Relaxed structures from a DFT study of XeF2 adsorbed on bare C54-TiSi2(001)

They can include metastable forms and reference structures, such as a clean host or a free molecule. Learned potentials proposed many of the starting structures, and made any amorphous part.

A slab (2 F, 64 Si, 32 Ti and 1 Xe atoms), relaxed in r2SCAN+rVV10 with the first 48 atoms held:
99
Lattice="12.5473 0 0 -1.763 12.492 0 0 0 27" pbc="T T F"
Si 4.962 0.254 5
Ti 2.242 0.781 5
Si 12.07 1.307 5
Si 9.447 1.816 5
Ti 6.727 2.342 5
Si 4.008 2.869 5
Si 1.384 3.377 5
Ti 11.212 3.904 5
Si 8.493 4.43 5
Si 5.869 4.939 5
Ti 3.15 5.465 5
Si 0.43 5.992 5
Si 10.354 6.5 5
Ti 7.635 7.027 5
Si 4.915 7.553 5
Si 2.292 8.062 5
Ti -0.428 8.588 5
Si 9.4 9.115 5
Si 6.776 9.623 5
Ti 4.057 10.15 5
Si 1.337 10.676 5
Si -1.286 11.184 5
Ti 8.542 11.711 5
Si 5.822 12.238 5
Ti 0 0 7.127
Si 9.828 0.527 7.127
Si 7.204 1.035 7.127
Ti 4.485 1.562 7.127
Si 1.765 2.088 7.127
Si 11.689 2.596 7.127
Ti 8.97 3.123 7.127
Si 6.25 3.65 7.127
Si 3.627 4.158 7.127
Ti 0.907 4.684 7.127
Si 10.735 5.211 7.127
Si 8.112 5.719 7.127
Ti 5.392 6.246 7.127
Si 2.673 6.773 7.127
Si 0.049 7.281 7.127
Ti 9.877 7.808 7.127
Si 7.157 8.334 7.127
Si 4.534 8.842 7.127
Ti 1.815 9.369 7.127
Si -0.905 9.896 7.127
Si 9.019 10.404 7.127
Ti 6.299 10.931 7.127
Si 3.58 11.457 7.127
Si 0.956 11.965 7.127
Ti 8.086 9.376 9.25
Si 3.565 0.509 9.257
Si 0.941 1.021 9.265
Ti 10.768 1.562 9.29
Si 8.059 2.053 9.251
Si 5.423 2.566 9.322
Ti 2.699 3.117 9.323
Si -0.022 3.648 9.25
Si 9.877 4.17 9.299
Ti 7.183 4.682 9.349
Si 4.494 5.185 9.289
Si 1.836 5.717 9.251
Ti 11.663 6.252 9.327
Si 8.94 6.796 9.316
Si 6.298 7.322 9.259
Ti 3.593 7.809 9.298
Si 0.875 8.352 9.264
Si 10.793 8.864 9.255
Si 5.357 9.925 9.311
Si 2.755 10.414 9.26
Ti 0.023 10.931 9.304
Si 9.842 11.459 9.266
Si 7.242 11.935 9.293
Ti 4.514 12.484 9.251
Si 7.704 3.17 11.347
Si 6.66 6.188 11.343
Si 11.249 0.183 11.386
Ti 8.56 0.752 11.421
Si 3.23 1.668 11.356
Ti 0.449 2.334 11.375
Si 10.274 2.927 11.405
Si 2.173 4.563 11.361
Si -0.378 4.793 11.358
Si 4.085 6.395 11.377
Ti 1.368 7.035 11.365
Si 11.151 7.719 11.355
Si 8.532 8.141 11.428
Si 3.109 9.226 11.369
Si 0.553 9.539 11.401
Ti 10.329 10.164 11.408
Si 7.61 10.625 11.414
Si 4.974 11.266 11.443
Ti 2.263 11.707 11.412
Si -0.502 12.324 11.396
Si 5.854 1.197 11.455
Ti 5.802 8.609 11.457
Ti 4.963 3.885 11.6
Ti 9.404 5.485 11.598
F 5.009 3.872 13.4
F 9.365 5.508 13.398
Xe 5.736 8.547 14.589

A slab (2 F, 64 Si, 32 Ti and 1 Xe atoms), relaxed in r2SCAN+rVV10 with the first 48 atoms held:
99
Lattice="12.5473 0 0 -1.763 12.492 0 0 0 27" pbc="T T F"
Si 4.962 0.254 5
Ti 2.242 0.781 5
Si 12.07 1.307 5
Si 9.447 1.816 5
Ti 6.727 2.342 5
Si 4.008 2.869 5
Si 1.384 3.377 5
Ti 11.212 3.904 5
Si 8.493 4.43 5
Si 5.869 4.939 5
Ti 3.15 5.465 5
Si 0.43 5.992 5
Si 10.354 6.5 5
Ti 7.635 7.027 5
Si 4.915 7.553 5
Si 2.292 8.062 5
Ti -0.428 8.588 5
Si 9.4 9.115 5
Si 6.776 9.623 5
Ti 4.057 10.15 5
Si 1.337 10.676 5
Si -1.286 11.184 5
Ti 8.542 11.711 5
Si 5.822 12.238 5
Ti 0 0 7.127
Si 9.828 0.527 7.127
Si 7.204 1.035 7.127
Ti 4.485 1.562 7.127
Si 1.765 2.088 7.127
Si 11.689 2.596 7.127
Ti 8.97 3.123 7.127
Si 6.25 3.65 7.127
Si 3.627 4.158 7.127
Ti 0.907 4.684 7.127
Si 10.735 5.211 7.127
Si 8.112 5.719 7.127
Ti 5.392 6.246 7.127
Si 2.673 6.773 7.127
Si 0.049 7.281 7.127
Ti 9.877 7.808 7.127
Si 7.157 8.334 7.127
Si 4.534 8.842 7.127
Ti 1.815 9.369 7.127
Si -0.905 9.896 7.127
Si 9.019 10.404 7.127
Ti 6.299 10.931 7.127
Si 3.58 11.457 7.127
Si 0.956 11.965 7.127
Ti 6.271 0.007 9.248
Ti 2.7 3.116 9.25
Si 8.947 6.772 9.25
Si 3.544 0.558 9.312
Si 0.937 1.048 9.257
Ti 10.755 1.562 9.309
Si 8.029 2.089 9.265
Si 5.427 2.565 9.294
Si -0.014 3.636 9.258
Si 9.908 4.149 9.263
Ti 7.189 4.686 9.293
Si 4.482 5.175 9.251
Si 1.846 5.689 9.321
Ti -0.878 6.24 9.319
Si 6.298 7.296 9.298
Ti 3.606 7.805 9.349
Si 0.921 8.302 9.286
Si 10.807 8.836 9.252
Ti 8.086 9.375 9.325
Si 5.362 9.921 9.318
Si 2.72 10.444 9.259
Ti 0.016 10.931 9.305
Si 9.847 11.473 9.263
Si 7.216 11.985 9.255
Si 4.125 6.291 11.347
Si 3.085 9.314 11.344
Si 11.289 0.156 11.399
Ti 8.518 0.794 11.406
Si 5.798 1.25 11.417
Si 3.157 1.901 11.446
Ti 0.443 2.342 11.409
Si 10.228 2.97 11.393
Si 7.671 3.297 11.385
Ti 4.984 3.874 11.42
Si -0.347 4.8 11.357
Ti 9.414 5.46 11.376
Si 6.692 6.059 11.402
Si 11.143 7.677 11.363
Si 8.592 7.922 11.357
Si 0.514 9.501 11.373
Ti 10.343 10.155 11.363
Si 7.571 10.837 11.356
Si 4.952 11.273 11.431
Si -0.469 12.366 11.366
Si 2.28 4.314 11.457
Ti 2.223 11.734 11.455
Ti 1.39 7.004 11.602
Ti 5.825 8.609 11.598
F 1.442 6.992 13.402
F 5.776 8.636 13.398
Xe 2.147 11.66 14.576

A slab (2 F, 64 Si, 32 Ti and 1 Xe atoms), relaxed in r2SCAN+rVV10 with the first 48 atoms held:
99
Lattice="12.5473 0 0 -1.763 12.492 0 0 0 27" pbc="T T F"
Si 4.962 0.254 5
Ti 2.242 0.781 5
Si 12.07 1.307 5
Si 9.447 1.816 5
Ti 6.727 2.342 5
Si 4.008 2.869 5
Si 1.384 3.377 5
Ti 11.212 3.904 5
Si 8.493 4.43 5
Si 5.869 4.939 5
Ti 3.15 5.465 5
Si 0.43 5.992 5
Si 10.354 6.5 5
Ti 7.635 7.027 5
Si 4.915 7.553 5
Si 2.292 8.062 5
Ti -0.428 8.588 5
Si 9.4 9.115 5
Si 6.776 9.623 5
Ti 4.057 10.15 5
Si 1.337 10.676 5
Si -1.286 11.184 5
Ti 8.542 11.711 5
Si 5.822 12.238 5
Ti 0 0 7.127
Si 9.828 0.527 7.127
Si 7.204 1.035 7.127
Ti 4.485 1.562 7.127
Si 1.765 2.088 7.127
Si 11.689 2.596 7.127
Ti 8.97 3.123 7.127
Si 6.25 3.65 7.127
Si 3.627 4.158 7.127
Ti 0.907 4.684 7.127
Si 10.735 5.211 7.127
Si 8.112 5.719 7.127
Ti 5.392 6.246 7.127
Si 2.673 6.773 7.127
Si 0.049 7.281 7.127
Ti 9.877 7.808 7.127
Si 7.157 8.334 7.127
Si 4.534 8.842 7.127
Ti 1.815 9.369 7.127
Si -0.905 9.896 7.127
Si 9.019 10.404 7.127
Ti 6.299 10.931 7.127
Si 3.58 11.457 7.127
Si 0.956 11.965 7.127
Si 3.537 0.527 9.249
Si 9.91 4.169 9.227
Si 8.966 6.782 9.245
Si 10.791 8.867 9.236
Ti 0.018 10.924 9.217
Ti 6.282 -0.001 9.261
Si 0.919 1.021 9.314
Ti 10.766 1.561 9.291
Si 8.045 2.117 9.288
Si 5.415 2.564 9.299
Ti 2.693 3.141 9.338
Si 0.035 3.599 9.3
Ti 7.198 4.702 9.284
Si 4.583 5.182 9.268
Si 1.7 5.747 9.265
Ti 11.658 6.257 9.303
Si 6.307 7.258 9.315
Si 0.884 8.351 9.314
Ti 8.06 9.389 9.307
Si 5.366 9.903 9.265
Si 2.724 10.373 9.261
Si 9.844 11.463 9.254
Si 7.214 12.008 9.275
Ti 3.611 7.757 9.352
Si 3.091 5.382 11.099
Si 3.143 1.644 11.349
Si 10.345 3.073 11.299
Si -0.135 4.806 11.341
Si 11.121 7.738 11.312
Si 8.567 7.904 11.334
Si 4.944 11.113 11.348
Si 11.241 0.111 11.355
Ti 8.424 0.828 11.427
Si 5.646 1.207 11.419
Si 7.861 3.475 11.39
Ti 9.555 5.503 11.359
Si 6.618 6.084 11.416
Ti 5.923 8.659 11.391
Si 3.085 9.208 11.352
Si 0.425 9.68 11.39
Ti 10.281 10.152 11.386
Si 7.532 10.841 11.395
Ti 2.207 11.665 11.365
Si -0.441 12.138 11.389
Ti 5.121 3.868 11.457
Ti 0.37 2.231 11.635
Ti 1.23 7.089 11.662
Si 6.779 2.34 13.074
F 0.499 2.223 13.421
F 1.241 7.193 13.448
Xe 9.67 5.461 14.442

A slab (2 F, 64 Si, 32 Ti and 1 Xe atoms), relaxed in rev-vdW-DF2 with the first 48 atoms held:
99
Lattice="12.6175 0 0 -1.7729 12.5619 0 0 0 27.1512" pbc="T T F"
Si 4.99 0.255 5.028
Ti 2.255 0.785 5.028
Si 12.138 1.314 5.028
Si 9.5 1.826 5.028
Ti 6.765 2.355 5.028
Si 4.03 2.885 5.028
Si 1.392 3.396 5.028
Ti 11.275 3.926 5.028
Si 8.541 4.455 5.028
Si 5.902 4.967 5.028
Ti 3.168 5.496 5.028
Si 0.432 6.026 5.028
Si 10.412 6.536 5.028
Ti 7.678 7.066 5.028
Si 4.942 7.595 5.028
Si 2.305 8.107 5.028
Ti -0.43 8.636 5.028
Si 9.453 9.166 5.028
Si 6.814 9.677 5.028
Ti 4.08 10.207 5.028
Si 1.344 10.736 5.028
Si -1.293 11.247 5.028
Ti 8.59 11.777 5.028
Si 5.855 12.306 5.028
Ti 0 0 7.167
Si 9.883 0.53 7.167
Si 7.244 1.041 7.167
Ti 4.51 1.571 7.167
Si 1.775 2.1 7.167
Si 11.755 2.611 7.167
Ti 9.02 3.141 7.167
Si 6.285 3.67 7.167
Si 3.647 4.181 7.167
Ti 0.912 4.71 7.167
Si 10.795 5.24 7.167
Si 8.157 5.751 7.167
Ti 5.422 6.281 7.167
Si 2.688 6.811 7.167
Si 0.049 7.322 7.167
Ti 9.932 7.852 7.167
Si 7.197 8.381 7.167
Si 4.559 8.892 7.167
Ti 1.825 9.421 7.167
Si -0.91 9.951 7.167
Si 9.069 10.462 7.167
Ti 6.334 10.992 7.167
Si 3.6 11.521 7.167
Si 0.961 12.032 7.167
Si 3.56 0.538 9.301
Ti 10.824 1.571 9.337
Si 8.097 2.126 9.339
Si 5.441 2.575 9.347
Si 9.964 4.188 9.279
Ti 7.236 4.731 9.337
Si 4.612 5.22 9.323
Si 1.708 5.773 9.321
Ti 11.721 6.293 9.348
Si 9.017 6.82 9.298
Si 10.846 8.907 9.291
Si 5.406 9.961 9.313
Si 2.732 10.428 9.313
Ti 0.019 10.985 9.273
Si 9.911 11.53 9.305
Si 7.247 12.069 9.326
Ti 4.545 12.558 9.309
Si 0.913 1.035 9.361
Ti 2.708 3.159 9.385
Si 0.039 3.627 9.357
Si 6.336 7.303 9.359
Ti 3.635 7.8 9.398
Si 0.9 8.39 9.361
Ti 8.11 9.44 9.356
Si 3.112 5.41 11.176
Si 11.294 0.124 11.423
Si 3.174 1.677 11.419
Si 10.4 3.078 11.37
Si 7.894 3.489 11.447
Si -0.146 4.851 11.409
Ti 9.599 5.528 11.408
Si 11.178 7.762 11.384
Si 8.604 7.949 11.403
Ti 5.957 8.711 11.443
Si 3.122 9.249 11.418
Si 0.445 9.71 11.442
Ti 10.352 10.212 11.432
Si 4.975 11.18 11.416
Ti 2.218 11.731 11.412
Si -0.442 12.238 11.442
Ti 8.472 0.823 11.479
Si 5.687 1.205 11.477
Ti 5.142 3.873 11.505
Si 6.579 6.122 11.474
Si 7.595 10.887 11.46
Ti 0.373 2.254 11.687
Ti 1.245 7.13 11.717
Si 6.817 2.345 13.148
F 0.512 2.256 13.485
F 1.26 7.229 13.516
Xe 9.697 5.48 14.498

A slab (2 F, 64 Si, 32 Ti and 1 Xe atoms), relaxed in vdW-DF2 with the first 48 atoms held:
99
Lattice="12.8861 0 0 -1.8106 12.8293 0 0 0 27.729" pbc="T T F"
Si 5.096 0.261 5.135
Ti 2.303 0.802 5.135
Si 12.396 1.342 5.135
Si 9.702 1.865 5.135
Ti 6.909 2.405 5.135
Si 4.116 2.946 5.135
Si 1.421 3.468 5.135
Ti 11.515 4.009 5.135
Si 8.722 4.55 5.135
Si 6.028 5.072 5.135
Ti 3.235 5.613 5.135
Si 0.442 6.154 5.135
Si 10.634 6.676 5.135
Ti 7.841 7.217 5.135
Si 5.048 7.757 5.135
Si 2.354 8.28 5.135
Ti -0.44 8.82 5.135
Si 9.654 9.361 5.135
Si 6.959 9.883 5.135
Ti 4.166 10.424 5.135
Si 1.373 10.964 5.135
Si -1.321 11.486 5.135
Ti 8.773 12.027 5.135
Si 5.979 12.568 5.135
Ti 0 0 7.319
Si 10.093 0.541 7.319
Si 7.399 1.063 7.319
Ti 4.606 1.604 7.319
Si 1.813 2.144 7.319
Si 12.005 2.666 7.319
Ti 9.212 3.207 7.319
Si 6.419 3.749 7.319
Si 3.725 4.27 7.319
Ti 0.931 4.811 7.319
Si 11.025 5.352 7.319
Si 8.331 5.873 7.319
Ti 5.538 6.415 7.319
Si 2.745 6.956 7.319
Si 0.05 7.478 7.319
Ti 10.144 8.019 7.319
Si 7.35 8.559 7.319
Si 4.656 9.081 7.319
Ti 1.864 9.622 7.319
Si -0.929 10.163 7.319
Si 9.262 10.685 7.319
Ti 6.469 11.226 7.319
Si 3.677 11.766 7.319
Si 0.982 12.288 7.319
Si 3.634 0.572 9.489
Si 0.926 1.089 9.532
Ti 11.058 1.604 9.509
Si 8.267 2.229 9.535
Si 5.582 2.589 9.522
Si 10.167 4.272 9.461
Si 4.675 5.295 9.462
Si 1.731 5.897 9.511
Si 6.538 7.451 9.514
Si 0.945 8.532 9.531
Si 11.089 9.073 9.47
Si 5.532 10.168 9.485
Si 2.797 10.61 9.503
Ti 0.033 11.216 9.49
Si 10.139 11.802 9.481
Si 7.395 12.334 9.514
Ti 4.648 12.807 9.522
Ti 2.794 3.232 9.566
Si 0.079 3.706 9.569
Ti 7.338 4.861 9.561
Ti 11.96 6.431 9.553
Si 9.158 6.964 9.551
Ti 3.745 7.944 9.618
Ti 8.303 9.651 9.58
Si 3.166 5.526 11.405
Ti 8.627 0.879 11.649
Si 10.575 3.116 11.566
Si -0.209 4.911 11.644
Ti 9.909 5.626 11.625
Si 11.325 7.974 11.634
Ti 6.181 8.934 11.622
Si 0.497 9.769 11.618
Ti 10.622 10.456 11.569
Si 5.108 11.32 11.648
Ti 2.248 11.974 11.575
Si -0.453 12.627 11.616
Si 11.572 0.107 11.655
Si 5.78 1.208 11.716
Si 3.254 1.722 11.65
Si 8.064 3.632 11.727
Ti 5.22 3.883 11.676
Si 5.674 6.425 11.656
Si 8.787 8.052 11.731
Si 3.158 9.452 11.675
Si 7.813 11.249 11.7
Ti 0.335 2.292 11.925
Ti 1.24 7.228 11.946
Si 6.938 2.382 13.373
F 0.461 2.317 13.758
F 1.218 7.275 13.781
Xe 10.121 5.541 14.988

A slab (2 F, 64 Si, 32 Ti and 1 Xe atoms), relaxed in optB88-vdW with the first 48 atoms held:
99
Lattice="12.6778 0 0 -1.7814 12.6219 0 0 0 27.2808" pbc="T T F"
Si 5.014 0.257 5.052
Ti 2.265 0.789 5.052
Si 12.195 1.321 5.052
Si 9.545 1.835 5.052
Ti 6.797 2.366 5.052
Si 4.05 2.899 5.052
Si 1.398 3.412 5.052
Ti 11.329 3.945 5.052
Si 8.581 4.476 5.052
Si 5.93 4.99 5.052
Ti 3.183 5.522 5.052
Si 0.434 6.054 5.052
Si 10.462 6.568 5.052
Ti 7.714 7.1 5.052
Si 4.966 7.632 5.052
Si 2.316 8.146 5.052
Ti -0.433 8.677 5.052
Si 9.498 9.21 5.052
Si 6.847 9.723 5.052
Ti 4.099 10.256 5.052
Si 1.351 10.787 5.052
Si -1.299 11.3 5.052
Ti 8.631 11.833 5.052
Si 5.883 12.365 5.052
Ti 0 0 7.201
Si 9.93 0.532 7.201
Si 7.279 1.046 7.201
Ti 4.532 1.578 7.201
Si 1.783 2.11 7.201
Si 11.811 2.623 7.201
Ti 9.063 3.156 7.201
Si 6.315 3.688 7.201
Si 3.665 4.201 7.201
Ti 0.916 4.733 7.201
Si 10.847 5.265 7.201
Si 8.196 5.779 7.201
Ti 5.448 6.311 7.201
Si 2.701 6.843 7.201
Si 0.049 7.357 7.201
Ti 9.98 7.889 7.201
Si 7.231 8.421 7.201
Si 4.581 8.934 7.201
Ti 1.834 9.466 7.201
Si -0.914 9.999 7.201
Si 9.113 10.512 7.201
Ti 6.364 11.045 7.201
Si 3.617 11.576 7.201
Si 0.966 12.089 7.201
Si 3.575 0.546 9.341
Si 10.011 4.206 9.313
Si 9.063 6.85 9.335
Si 10.897 8.944 9.33
Si 5.434 10.01 9.349
Ti 0.021 11.035 9.314
Si 9.961 11.587 9.342
Si 0.916 1.039 9.403
Ti 10.876 1.578 9.381
Si 8.134 2.144 9.38
Si 5.466 2.587 9.387
Ti 2.722 3.172 9.421
Si 0.05 3.642 9.403
Ti 7.268 4.756 9.383
Si 4.633 5.25 9.361
Si 1.714 5.795 9.364
Ti 11.779 6.321 9.396
Si 6.36 7.333 9.401
Ti 3.652 7.84 9.435
Si 0.908 8.427 9.403
Ti 8.148 9.484 9.406
Si 2.742 10.469 9.355
Si 7.278 12.129 9.363
Ti 4.566 12.618 9.355
Si 3.131 5.446 11.214
Si 10.45 3.106 11.41
Ti 9.649 5.55 11.44
Si 11.22 7.808 11.435
Si 8.646 7.96 11.449
Ti 2.226 11.788 11.445
Si 11.353 0.113 11.469
Ti 8.498 0.824 11.51
Si 5.696 1.223 11.524
Si 3.184 1.687 11.466
Si 7.939 3.507 11.501
Ti 5.164 3.896 11.539
Si -0.141 4.857 11.462
Si 6.578 6.165 11.528
Ti 5.999 8.763 11.476
Si 3.142 9.292 11.469
Si 0.453 9.744 11.485
Ti 10.404 10.262 11.46
Si 7.628 10.967 11.506
Si 4.999 11.215 11.458
Si -0.444 12.299 11.485
Ti 0.362 2.253 11.738
Ti 1.246 7.156 11.761
Si 6.845 2.354 13.188
F 0.482 2.248 13.542
F 1.249 7.248 13.565
Xe 9.808 5.517 14.565

The free adsorbate (2 F and 1 Xe atoms), relaxed in optB88-vdW:
3
pbc="F F F"
Xe 0 0 0
F -1.204 1.571 0.412
F 1.204 -1.571 -0.412

A slab (64 Si and 32 Ti atoms), relaxed in r2SCAN+rVV10 with the first 48 atoms held:
96
Lattice="12.5473 0 0 -1.763 12.492 0 0 0 23" pbc="T T F"
Si 4.962 0.254 5
Ti 2.242 0.781 5
Si 12.07 1.307 5
Si 9.447 1.816 5
Ti 6.727 2.342 5
Si 4.008 2.869 5
Si 1.384 3.377 5
Ti 11.212 3.904 5
Si 8.493 4.43 5
Si 5.869 4.939 5
Ti 3.15 5.465 5
Si 0.43 5.992 5
Si 10.354 6.5 5
Ti 7.635 7.027 5
Si 4.915 7.553 5
Si 2.292 8.062 5
Ti -0.428 8.588 5
Si 9.4 9.115 5
Si 6.776 9.623 5
Ti 4.057 10.15 5
Si 1.337 10.676 5
Si -1.286 11.184 5
Ti 8.542 11.711 5
Si 5.822 12.238 5
Ti 0 0 7.127
Si 9.828 0.527 7.127
Si 7.204 1.035 7.127
Ti 4.485 1.562 7.127
Si 1.765 2.088 7.127
Si 11.689 2.596 7.127
Ti 8.97 3.123 7.127
Si 6.25 3.65 7.127
Si 3.627 4.158 7.127
Ti 0.907 4.684 7.127
Si 10.735 5.211 7.127
Si 8.112 5.719 7.127
Ti 5.392 6.246 7.127
Si 2.673 6.773 7.127
Si 0.049 7.281 7.127
Ti 9.877 7.808 7.127
Si 7.157 8.334 7.127
Si 4.534 8.842 7.127
Ti 1.815 9.369 7.127
Si -0.905 9.896 7.127
Si 9.019 10.404 7.127
Ti 6.299 10.931 7.127
Si 3.58 11.457 7.127
Si 0.956 11.965 7.127
Si 9.915 4.142 9.234
Si 8.968 6.785 9.234
Si 10.78 8.875 9.243
Ti 0.016 10.926 9.224
Ti 6.272 -0.001 9.27
Si 3.538 0.535 9.257
Si 0.931 0.995 9.281
Ti 10.782 1.562 9.288
Si 8.043 2.113 9.293
Si 5.42 2.569 9.297
Ti 2.683 3.139 9.344
Si 0.011 3.628 9.295
Ti 7.202 4.698 9.288
Si 4.584 5.185 9.271
Si 1.725 5.718 9.251
Ti -0.877 6.251 9.332
Si 6.303 7.257 9.315
Ti 3.601 7.763 9.35
Si 0.873 8.386 9.273
Ti 8.058 9.393 9.318
Si 5.367 9.905 9.266
Si 2.733 10.377 9.267
Si 9.828 11.472 9.267
Si 7.213 12.015 9.276
Si 3.107 5.401 11.116
Si 10.37 3.052 11.347
Ti 9.546 5.499 11.313
Si 11.095 7.731 11.341
Si 8.571 7.883 11.34
Si 11.228 0.174 11.389
Ti 8.421 0.828 11.437
Si 5.626 1.221 11.419
Si 3.123 1.656 11.377
Ti 0.39 2.217 11.412
Si 7.887 3.473 11.404
Si -0.133 4.772 11.406
Si 6.623 6.086 11.42
Ti 1.213 7.084 11.397
Ti 5.933 8.663 11.387
Si 3.066 9.188 11.369
Si 0.421 9.672 11.399
Ti 10.262 10.155 11.395
Si 7.535 10.861 11.396
Si 4.933 11.099 11.354
Ti 2.21 11.673 11.361
Si -0.454 12.129 11.397
Ti 5.138 3.874 11.454
Si 6.773 2.341 13.073
